Relaxed point defects in Zr4InC2 (P63/mmc)

Each is one defect in a periodic cell, named by the atoms that it adds and removes. Nearby atoms may have rearranged, and its site needn't be the most stable one. Unless it was free, the lattice is the bulk crystal's, which may come from another functional.

One C vacancy (C27In14Zr56, net moment 1.2 μB), relaxed in r2SCAN:
97
Lattice="-8.3807 -2.9032 0 6.7045 -5.8063 0 0 0 25.8136" pbc="T T T"
Zr -1.704 -6.756 1.405
Zr 1.705 -6.759 1.405
Zr -6.706 -3.904 1.405
Zr -3.351 -3.867 1.44
Zr -0.004 -3.872 1.44
Zr 3.352 -3.871 1.447
Zr -1.673 -0.971 1.44
C -5.025 -4.841 2.701
C -1.676 -4.84 2.701
C 1.677 -4.834 2.701
C 5.024 -4.84 2.701
C -3.354 -1.935 2.701
C 0.001 -1.935 2.701
Zr -3.342 -5.811 3.924
Zr 0.003 -5.754 3.94
Zr 3.343 -5.813 3.924
Zr -4.985 -2.931 3.94
Zr -1.676 -2.903 3.926
Zr 1.675 -2.892 3.924
Zr -0.046 -0.024 3.94
In -3.368 -3.867 6.446
In 0.004 -3.886 6.446
In 3.352 -3.871 6.445
In -1.665 -0.956 6.446
In -1.666 -6.774 6.451
In 1.671 -6.783 6.451
In -6.709 -3.862 6.451
Zr -1.676 -8.707 8.981
Zr -3.351 -5.807 8.978
Zr 0.002 -5.808 8.981
Zr 3.351 -5.807 8.978
Zr -5.031 -2.904 8.981
Zr -1.676 -2.903 8.976
Zr 1.676 -2.902 8.978
C 0 -7.742 10.207
C -5.028 -4.839 10.202
C -1.676 -4.838 10.201
C 1.676 -4.838 10.202
C 5.028 -4.838 10.202
C -3.352 -1.936 10.201
C -0.001 -1.935 10.201
Zr -1.677 -6.773 11.469
Zr 1.678 -6.774 11.469
Zr -6.705 -3.872 11.469
Zr -3.351 -3.871 11.466
Zr 0 -3.87 11.466
Zr 3.352 -3.871 11.466
Zr -1.677 -0.968 11.466
Zr 0 -7.742 14.344
Zr -5.028 -4.838 14.343
Zr -1.676 -4.839 14.343
Zr 1.676 -4.839 14.343
Zr 5.029 -4.839 14.343
Zr -3.353 -1.936 14.343
Zr 0 -1.935 14.343
C -1.676 -6.774 15.608
C 1.676 -6.774 15.608
C -6.705 -3.871 15.608
C -3.352 -3.871 15.608
C 0 -3.871 15.608
C 3.352 -3.871 15.608
C -1.676 -0.968 15.608
Zr -3.352 -5.806 16.831
Zr 0 -5.806 16.831
Zr 3.352 -5.806 16.831
Zr -5.028 -2.903 16.831
Zr -1.676 -2.903 16.831
Zr 1.676 -2.903 16.831
Zr 0 0 16.831
In 0 -7.742 19.364
In -5.028 -4.838 19.361
In -1.675 -4.839 19.362
In 1.676 -4.838 19.361
In 5.028 -4.839 19.361
In -3.353 -1.936 19.362
In 0 -1.935 19.362
Zr -3.353 -5.807 21.89
Zr 0 -5.808 21.895
Zr 3.352 -5.806 21.89
Zr -8.379 -2.902 21.895
Zr -5.03 -2.902 21.895
Zr -1.676 -2.903 21.891
Zr 1.676 -2.903 21.89
C -1.674 -6.776 23.117
C 1.674 -6.775 23.117
C -6.704 -3.869 23.117
C -3.353 -3.87 23.114
C 0 -3.872 23.114
C 3.352 -3.871 23.115
C -1.675 -0.967 23.114
Zr 0 -7.742 24.41
Zr -5.03 -4.84 24.378
Zr -1.681 -4.84 24.379
Zr 1.678 -4.839 24.378
Zr 5.028 -4.837 24.378
Zr -3.351 -1.931 24.379
Zr 0.003 -1.939 24.379
